Relaxed structures from a DFT study of W on Ru's site at the top of the slip by [001] on (110) in RuAl (Pm-3m)

They can include metastable forms and reference structures, such as a clean host or a free molecule. Learned potentials proposed many of the starting structures, and made any amorphous part.

A guest at one site (Al60Ru59W, net moment 2 μB), relaxed in r2SCAN with the slip held:
120
Lattice="0 8.4377 0 -8.9495 0 0 -1.4916 0 21.4073" pbc="T T T"
Al -7.459 0 1.017
Al -4.475 0 1.014
Al -1.491 0 1.017
Ru -8.948 2.109 1.042
Ru -5.967 2.109 1.038
Ru -2.983 2.109 1.037
Al -7.459 4.219 1.017
Al -4.475 4.219 1.014
Al -1.491 4.219 1.017
Ru -8.949 6.328 1.037
Ru -5.965 6.328 1.035
Ru -2.984 6.328 1.035
Ru -8.949 0.001 3.123
Ru -5.964 -0.001 3.118
Al -4.474 2.109 3.147
Ru -8.949 4.218 3.123
Ru -5.964 4.22 3.118
Ru -2.985 4.22 3.118
Ru -2.985 8.437 3.118
Al -7.451 2.109 3.151
Al -1.5 2.109 3.15
Al -7.456 6.328 3.151
Al -4.475 6.328 3.153
Al -1.494 6.328 3.151
Al -7.452 0 5.224
Al -1.496 0 5.225
Ru -8.95 2.109 5.245
Al -7.452 4.219 5.224
Al -4.474 4.223 5.227
Al -1.496 4.219 5.225
Al -4.474 8.434 5.227
Ru -5.955 2.109 5.258
Ru -2.996 2.109 5.259
Ru -8.951 6.328 5.258
Ru -5.966 6.328 5.259
Ru -2.984 6.328 5.26
Ru -8.949 0.001 7.343
Ru -5.961 0.009 7.339
Ru -2.987 0.008 7.339
Al -7.465 2.109 7.322
Al -1.487 2.109 7.325
Ru -8.949 4.218 7.343
Ru -5.961 4.21 7.339
Ru -2.987 4.211 7.339
Al -4.474 2.109 7.42
Al -7.448 6.328 7.374
Al -4.476 6.328 7.371
Al -1.502 6.328 7.376
Al -4.475 0.064 9.319
Al -4.475 4.155 9.319
Al -7.438 4.316 9.299
Al -1.51 4.315 9.3
Al -7.438 8.341 9.299
Al -1.51 8.342 9.3
Ru -6.185 2.109 9.598
Ru -2.768 2.109 9.603
Ru -8.948 6.328 9.606
Ru -5.902 6.328 9.621
Ru -3.048 6.328 9.619
W -8.948 2.109 9.673
Ru -7.447 0.02 11.746
Ru -1.503 0.02 11.747
Ru -7.447 4.199 11.746
Ru -1.503 4.199 11.747
Ru -4.473 4.243 11.76
Ru -4.473 8.414 11.76
Al -5.952 2.109 12.045
Al -2.995 2.109 12.049
Al -8.95 6.328 12.056
Al -5.985 6.328 12.064
Al -2.966 6.328 12.064
Al -8.952 2.109 12.168
Ru -4.476 2.109 14.031
Al -8.949 4.22 13.961
Al -5.962 4.226 13.968
Al -2.987 4.225 13.969
Ru -7.465 6.328 14.036
Ru -4.476 6.328 14.025
Ru -1.486 6.328 14.035
Al -8.949 8.436 13.961
Al -5.962 8.431 13.968
Al -2.987 8.431 13.969
Ru -7.436 2.109 14.058
Ru -1.513 2.109 14.061
Ru -7.458 0 16.093
Ru -4.475 0 16.095
Ru -1.491 0.002 16.09
Al -8.948 2.109 16.147
Ru -7.458 4.219 16.093
Ru -4.475 4.219 16.095
Ru -1.491 4.217 16.09
Al -8.952 6.328 16.144
Al -5.961 6.328 16.134
Al -2.988 6.328 16.135
Al -5.957 2.109 16.155
Al -2.994 2.109 16.155
Al -8.95 0 18.203
Al -5.966 0 18.203
Ru -7.458 2.109 18.246
Ru -1.492 2.109 18.246
Al -8.95 4.219 18.203
Al -5.966 4.219 18.203
Al -2.982 4.22 18.202
Ru -7.457 6.328 18.238
Ru -4.476 6.328 18.239
Ru -1.493 6.328 18.238
Al -2.982 8.436 18.202
Ru -4.475 2.109 18.252
Ru -7.459 -0.001 20.319
Ru -4.474 0 20.319
Al -8.951 2.109 20.346
Al -5.968 2.109 20.347
Al -2.979 2.109 20.349
Ru -7.459 4.219 20.319
Ru -4.474 4.219 20.319
Ru -1.492 4.22 20.32
Al -8.95 6.328 20.341
Al -5.966 6.328 20.341
Al -2.983 6.328 20.341
Ru -1.492 8.437 20.32

A guest at one site (Al60Ru59W, net moment 4.3 μB), relaxed in r2SCAN with the slip held:
120
Lattice="0 8.4377 0 -8.9495 0 0 -1.4916 0 21.4073" pbc="T T T"
Al -4.475 0 0.925
Al -7.476 0 1.001
Al -1.476 0 1.001
Ru -8.949 2.113 1.043
Ru -5.967 2.109 1.029
Ru -2.982 2.11 1.029
Al -7.467 4.219 1.023
Al -4.475 4.219 1.032
Al -1.482 4.219 1.022
Ru -8.949 6.325 1.043
Ru -5.967 6.328 1.029
Ru -2.982 6.327 1.029
Ru -5.906 0 3.031
Ru -3.046 0 3.032
Ru -8.95 0 3.13
Ru -5.994 4.219 3.118
Ru -2.953 4.219 3.119
Al -7.457 2.105 3.157
Al -1.492 2.104 3.157
Al -4.475 2.151 3.158
Ru -8.95 4.219 3.172
Al -7.457 6.333 3.157
Al -4.475 6.286 3.158
Al -1.492 6.334 3.157
Al -7.257 0 5.033
Al -1.693 0 5.031
Al -4.476 0 5.22
Al -4.475 4.219 5.206
Ru -5.966 2.126 5.268
Ru -2.983 2.125 5.268
Al -7.461 4.219 5.25
Al -1.489 4.219 5.252
Ru -5.966 6.312 5.268
Ru -2.983 6.312 5.268
Ru -8.949 1.925 5.448
Ru -8.949 6.512 5.448
W -8.952 0 7.048
Ru -6.034 0 7.337
Ru -2.91 0 7.336
Ru -8.949 4.219 7.347
Al -4.476 2.086 7.389
Ru -5.933 4.219 7.356
Ru -3.016 4.219 7.356
Al -4.476 6.351 7.389
Al -7.364 2.196 7.464
Al -1.587 2.198 7.462
Al -7.364 6.241 7.464
Al -1.587 6.24 7.462
Al -7.457 0 9.329
Al -4.474 0 9.284
Al -1.492 0 9.33
Al -7.449 4.219 9.335
Al -4.475 4.219 9.336
Al -1.499 4.219 9.334
Ru -8.952 2.08 9.585
Ru -5.946 2.101 9.637
Ru -3.002 2.101 9.634
Ru -5.946 6.337 9.637
Ru -3.002 6.337 9.634
Ru -8.952 6.358 9.585
Ru -4.473 0 11.738
Ru -7.458 0 11.76
Ru -1.491 0 11.761
Ru -7.442 4.219 11.773
Ru -4.48 4.219 11.766
Ru -1.503 4.219 11.771
Al -8.948 2.118 12.044
Al -8.948 6.32 12.044
Al -5.963 2.106 12.073
Al -2.988 2.109 12.071
Al -5.963 6.332 12.073
Al -2.988 6.329 12.071
Al -8.948 0 13.976
Al -5.966 0 13.979
Al -2.984 0 13.977
Ru -7.462 2.109 14.026
Ru -4.476 2.108 14.036
Ru -1.489 2.11 14.025
Al -8.947 4.219 13.977
Al -5.966 4.219 13.991
Al -2.984 4.219 13.987
Ru -7.462 6.328 14.026
Ru -4.476 6.329 14.036
Ru -1.489 6.328 14.025
Ru -7.459 0 16.091
Ru -4.475 0 16.092
Ru -1.491 0 16.088
Al -8.949 2.109 16.136
Al -5.97 2.11 16.14
Al -2.98 2.11 16.138
Ru -7.46 4.219 16.097
Ru -4.474 4.219 16.098
Ru -1.489 4.219 16.094
Al -8.949 6.329 16.136
Al -5.97 6.328 16.14
Al -2.98 6.328 16.138
Al -8.955 0 18.188
Al -5.967 0 18.191
Al -2.977 0 18.187
Ru -7.46 2.11 18.241
Ru -4.473 2.11 18.241
Ru -1.491 2.112 18.238
Al -8.949 4.219 18.203
Al -5.967 4.219 18.203
Al -2.982 4.219 18.201
Ru -7.46 6.328 18.241
Ru -4.473 6.327 18.241
Ru -1.491 6.326 18.238
Ru -7.469 0 20.294
Ru -4.464 0 20.293
Ru -1.492 0 20.304
Al -8.956 2.111 20.345
Al -5.966 2.11 20.338
Al -2.976 2.111 20.345
Ru -7.457 4.219 20.321
Ru -4.476 4.219 20.32
Ru -1.492 4.219 20.316
Al -8.956 6.327 20.345
Al -5.966 6.328 20.338
Al -2.976 6.327 20.345

A guest at one site (Al60Ru59W, net moment 4.6 μB), relaxed in r2SCAN with the slip held:
120
Lattice="0 8.4377 0 -8.9495 0 0 -1.4916 0 21.4073" pbc="T T T"
Al -1.483 0 1.024
Ru -8.934 2.109 1.011
Ru -5.955 2.109 1.02
Ru -3.01 2.109 0.993
Al -7.468 4.22 1.031
Al -4.473 4.231 1.007
Al -1.483 4.218 1.024
Ru -8.945 6.328 1.047
Ru -5.976 6.328 1.023
Ru -2.976 6.328 1.026
Al -7.468 8.436 1.031
Al -4.473 8.426 1.007
Al -1.528 2.109 3.004
Ru -5.955 0.005 3.104
Ru -2.99 0.009 3.115
Al -7.435 2.109 3.118
Ru -5.955 4.214 3.104
Ru -2.99 4.21 3.115
Al -7.454 6.328 3.15
Al -4.477 6.328 3.116
Al -1.492 6.328 3.144
Ru -8.952 0.05 3.188
Al -4.466 2.109 3.17
Ru -8.952 4.169 3.188
Al -4.476 0.054 5.218
Al -4.476 4.165 5.218
Al -7.375 4.291 5.195
Al -1.581 4.4 5.194
Al -1.581 8.257 5.194
Al -7.375 8.366 5.195
Ru -6.026 2.109 5.269
Ru -2.721 2.109 5.277
Ru -8.931 6.328 5.282
Ru -5.922 6.328 5.264
Ru -3.07 6.328 5.266
W -9.114 2.109 5.434
Ru -8.953 0.145 7.217
Ru -8.953 4.074 7.217
Ru -2.983 0 7.344
Ru -5.96 4.229 7.341
Ru -2.983 4.219 7.344
Ru -5.96 8.428 7.341
Al -4.474 2.109 7.371
Al -7.467 6.328 7.378
Al -4.476 6.328 7.425
Al -1.484 6.328 7.375
Al -7.314 2.109 7.52
Al -1.64 2.109 7.652
Al -7.464 4.221 9.294
Al -4.477 4.246 9.317
Al -1.476 4.227 9.311
Al -7.464 8.436 9.294
Al -4.477 8.411 9.317
Al -1.476 8.43 9.311
Ru -8.927 2.109 9.623
Ru -8.948 6.328 9.591
Ru -5.998 6.328 9.607
Ru -2.956 6.328 9.605
Ru -5.921 2.109 9.652
Ru -3.059 2.109 9.676
Ru -7.456 0.002 11.746
Ru -7.456 4.216 11.746
Ru -4.476 0.01 11.759
Ru -4.476 4.209 11.759
Ru -1.492 4.22 11.756
Ru -1.492 8.436 11.756
Al -8.948 6.328 12.043
Al -8.952 2.109 12.062
Al -5.971 2.109 12.08
Al -2.977 2.109 12.093
Al -5.962 6.328 12.051
Al -2.99 6.328 12.052
Al -5.968 -0.001 13.98
Ru -7.462 2.109 14.031
Ru -4.477 2.109 14.04
Ru -1.487 2.109 14.036
Al -8.946 4.223 13.975
Al -5.968 4.22 13.98
Al -2.982 4.221 13.982
Ru -7.458 6.328 14.016
Ru -4.477 6.328 14.024
Ru -1.492 6.328 14.016
Al -8.946 8.434 13.975
Al -2.982 8.435 13.982
Ru -4.475 -0.001 16.096
Al -8.949 2.109 16.137
Al -5.97 2.109 16.137
Al -2.981 2.109 16.137
Ru -7.459 4.22 16.095
Ru -4.475 4.22 16.096
Ru -1.49 4.221 16.093
Al -8.948 6.328 16.127
Al -5.969 6.328 16.132
Al -2.982 6.328 16.128
Ru -7.459 8.436 16.095
Ru -1.49 8.435 16.093
Al -5.968 0 18.202
Al -2.979 0 18.201
Ru -7.461 2.109 18.232
Ru -4.473 2.109 18.232
Ru -1.491 2.109 18.234
Al -8.951 4.22 18.202
Al -5.968 4.219 18.202
Al -2.979 4.218 18.201
Ru -7.459 6.328 18.237
Ru -4.473 6.328 18.237
Ru -1.493 6.328 18.231
Al -8.951 8.436 18.202
Al -8.946 2.109 20.329
Al -5.974 2.109 20.313
Al -2.979 2.109 20.331
Ru -7.461 4.221 20.317
Ru -4.472 4.22 20.312
Ru -1.491 4.221 20.319
Al -8.958 6.328 20.339
Al -5.965 6.328 20.339
Al -2.975 6.328 20.343
Ru -7.461 8.435 20.317
Ru -4.472 8.437 20.312
Ru -1.491 8.436 20.319

A guest at one site (Al60Ru59W, net moment 4.8 μB), relaxed in r2SCAN with the slip held:
120
Lattice="0 8.4377 0 -8.9495 0 0 -1.4916 0 21.4073" pbc="T T T"
Al -7.297 0 0.823
Al -1.652 0 0.838
Al -4.476 0 1.025
Ru -5.962 2.118 1.039
Ru -2.988 2.118 1.04
Al -7.467 4.219 1.036
Al -4.475 4.219 0.97
Al -1.484 4.219 1.036
Ru -5.962 6.32 1.039
Ru -2.988 6.319 1.04
Ru -8.948 1.937 1.192
Ru -8.948 6.501 1.192
W -8.93 0 2.939
Ru -6.129 0 3.118
Ru -2.845 0 3.119
Ru -8.952 4.219 3.123
Ru -5.89 4.219 3.123
Ru -3.054 4.219 3.124
Al -4.475 2.044 3.169
Al -7.365 2.238 3.201
Al -1.584 2.225 3.201
Al -7.365 6.2 3.201
Al -1.584 6.212 3.201
Al -4.475 6.394 3.169
Al -4.476 0 5.206
Ru -8.949 2.064 5.214
Al -7.45 4.219 5.234
Al -1.499 4.219 5.233
Ru -8.949 6.373 5.214
Al -7.429 0 5.315
Al -1.518 0 5.301
Ru -5.955 2.104 5.289
Ru -2.996 2.105 5.29
Al -4.475 4.219 5.269
Ru -5.955 6.334 5.289
Ru -2.996 6.333 5.29
Ru -8.949 4.219 7.328
Ru -8.95 0 7.361
Ru -5.952 0 7.365
Ru -2.995 0 7.362
Al -7.465 2.109 7.38
Al -4.476 2.116 7.409
Al -1.485 2.108 7.379
Ru -5.971 4.219 7.355
Ru -2.977 4.219 7.354
Al -7.465 6.329 7.38
Al -4.476 6.322 7.409
Al -1.485 6.329 7.379
Al -7.455 0 9.316
Al -4.474 0 9.331
Al -1.494 0 9.315
Al -7.466 4.219 9.306
Al -4.474 4.219 9.315
Al -1.484 4.219 9.305
Ru -8.95 2.112 9.612
Ru -5.972 2.112 9.625
Ru -2.977 2.111 9.623
Ru -8.95 6.325 9.612
Ru -5.972 6.325 9.625
Ru -2.977 6.326 9.623
Ru -7.455 4.219 11.748
Ru -1.49 4.219 11.744
Ru -7.459 0 11.753
Ru -4.475 0 11.762
Ru -1.492 0 11.751
Ru -4.477 4.219 11.754
Al -8.949 2.11 12.055
Al -5.966 2.109 12.063
Al -2.984 2.111 12.06
Al -8.949 6.327 12.055
Al -5.966 6.328 12.063
Al -2.984 6.326 12.06
Al -8.954 0 13.962
Al -5.968 0 13.967
Al -2.976 0 13.964
Ru -7.46 2.111 14.027
Ru -4.474 2.111 14.028
Ru -1.491 2.112 14.022
Al -8.949 4.219 13.969
Al -5.966 4.219 13.975
Al -2.982 4.219 13.97
Ru -7.46 6.327 14.027
Ru -4.474 6.327 14.028
Ru -1.491 6.325 14.022
Ru -7.466 0 16.072
Ru -4.467 0 16.07
Ru -1.491 0 16.078
Al -8.956 2.11 16.137
Al -5.966 2.111 16.134
Al -2.977 2.11 16.137
Ru -7.458 4.219 16.093
Ru -4.473 4.219 16.094
Ru -1.492 4.219 16.085
Al -8.956 6.327 16.137
Al -5.966 6.327 16.134
Al -2.977 6.328 16.137
Al -5.963 0 18.121
Al -8.965 0 18.182
Al -2.97 0 18.181
Ru -7.461 2.11 18.235
Ru -4.472 2.111 18.235
Ru -1.492 2.113 18.242
Al -8.963 4.219 18.205
Al -5.967 4.219 18.209
Al -2.968 4.219 18.206
Ru -7.461 6.328 18.235
Ru -4.472 6.326 18.235
Ru -1.492 6.325 18.242
Ru -7.403 0 20.235
Ru -4.527 0 20.24
Ru -1.494 0 20.311
Al -8.956 2.108 20.35
Al -5.965 2.144 20.343
Ru -7.484 4.219 20.309
Ru -4.45 4.219 20.31
Al -8.956 6.33 20.35
Al -5.965 6.294 20.343
Al -2.977 2.108 20.352
Ru -1.492 4.219 20.366
Al -2.977 6.329 20.352

A guest at one site (Al60Ru59W, net moment 4.7 μB), relaxed in r2SCAN with the slip held:
120
Lattice="0 8.4377 0 -8.9495 0 0 -1.4916 0 21.4073" pbc="T T T"
Al -4.475 0.061 1.009
Ru -6.098 2.109 1.043
Ru -2.84 2.109 1.044
Al -4.475 4.158 1.009
Al -7.366 4.335 0.976
Al -1.585 4.341 0.976
Ru -8.948 6.328 1.046
Ru -5.898 6.328 1.035
Ru -3.054 6.328 1.035
Al -7.366 8.322 0.976
Al -1.585 8.316 0.976
W -8.958 2.109 1.235
Ru -8.95 0.177 2.972
Ru -8.95 4.042 2.972
Al -4.474 2.109 3.15
Ru -5.963 4.231 3.124
Ru -2.986 4.231 3.124
Al -7.467 6.328 3.141
Al -1.483 6.328 3.141
Ru -5.963 8.426 3.124
Ru -2.986 8.426 3.124
Al -4.475 6.328 3.203
Al -7.29 2.109 3.34
Al -1.66 2.109 3.348
Al -7.457 0.004 5.224
Al -1.492 0.004 5.225
Al -7.457 4.215 5.224
Al -1.492 4.215 5.225
Al -4.475 4.256 5.23
Ru -8.949 6.328 5.227
Al -4.475 8.4 5.23
Ru -8.948 2.109 5.273
Ru -5.909 2.109 5.346
Ru -3.041 2.109 5.349
Ru -5.992 6.328 5.278
Ru -2.959 6.328 5.278
Ru -2.983 0 7.347
Ru -8.949 4.224 7.336
Ru -5.966 4.22 7.348
Ru -2.983 4.218 7.347
Ru -8.949 8.432 7.336
Ru -5.966 8.437 7.348
Al -7.468 2.109 7.398
Al -1.48 2.109 7.399
Al -7.465 6.328 7.384
Al -4.475 6.328 7.382
Al -1.486 6.328 7.383
Al -4.477 2.109 7.476
Al -7.462 4.222 9.306
Al -4.475 4.222 9.315
Al -1.487 4.221 9.305
Al -7.462 8.434 9.306
Al -4.475 8.435 9.315
Al -1.487 8.436 9.305
Ru -8.947 2.109 9.616
Ru -5.981 2.109 9.631
Ru -2.969 2.109 9.632
Ru -8.951 6.328 9.612
Ru -5.968 6.328 9.616
Ru -2.982 6.328 9.614
Ru -7.458 0.001 11.747
Ru -1.492 0 11.746
Ru -7.458 4.217 11.747
Ru -1.492 4.218 11.746
Ru -4.475 0.001 11.754
Ru -4.475 4.218 11.754
Al -8.952 2.109 12.056
Al -5.965 2.109 12.064
Al -2.983 2.109 12.063
Al -8.948 6.328 12.053
Al -5.967 6.328 12.056
Al -2.984 6.328 12.053
Al -8.951 0 13.968
Al -5.967 0 13.972
Al -2.979 -0.001 13.97
Ru -7.461 2.109 14.022
Ru -4.474 2.109 14.024
Ru -1.491 2.109 14.023
Al -8.951 4.219 13.968
Al -5.967 4.219 13.972
Al -2.979 4.219 13.97
Ru -7.459 6.328 14.022
Ru -4.475 6.328 14.022
Ru -1.492 6.328 14.017
Al -8.951 2.109 16.13
Al -5.967 2.109 16.115
Al -2.982 2.109 16.13
Ru -7.461 4.22 16.085
Ru -4.471 4.22 16.085
Ru -1.491 4.221 16.087
Al -8.958 6.328 16.131
Al -5.967 6.328 16.13
Al -2.975 6.328 16.131
Ru -7.461 8.437 16.085
Ru -4.471 8.436 16.085
Ru -1.491 8.436 16.087
Al -8.961 0.001 18.205
Al -2.971 0.001 18.205
Ru -7.44 2.109 18.22
Ru -4.493 2.109 18.218
Ru -1.491 2.109 18.218
Al -8.961 4.217 18.205
Al -5.966 4.231 18.183
Al -2.971 4.218 18.205
Ru -7.469 6.328 18.224
Ru -4.465 6.328 18.223
Ru -1.492 6.328 18.242
Al -5.966 8.426 18.183
Ru -7.447 0.004 20.295
Ru -4.486 0.005 20.296
Al -8.929 2.109 20.273
Al -3.004 2.109 20.266
Ru -7.447 4.215 20.295
Ru -4.486 4.214 20.296
Al -8.949 6.328 20.337
Al -5.966 6.328 20.3
Al -2.984 6.328 20.336
Ru -1.492 0.044 20.374
Al -5.965 2.109 20.37
Ru -1.492 4.175 20.374
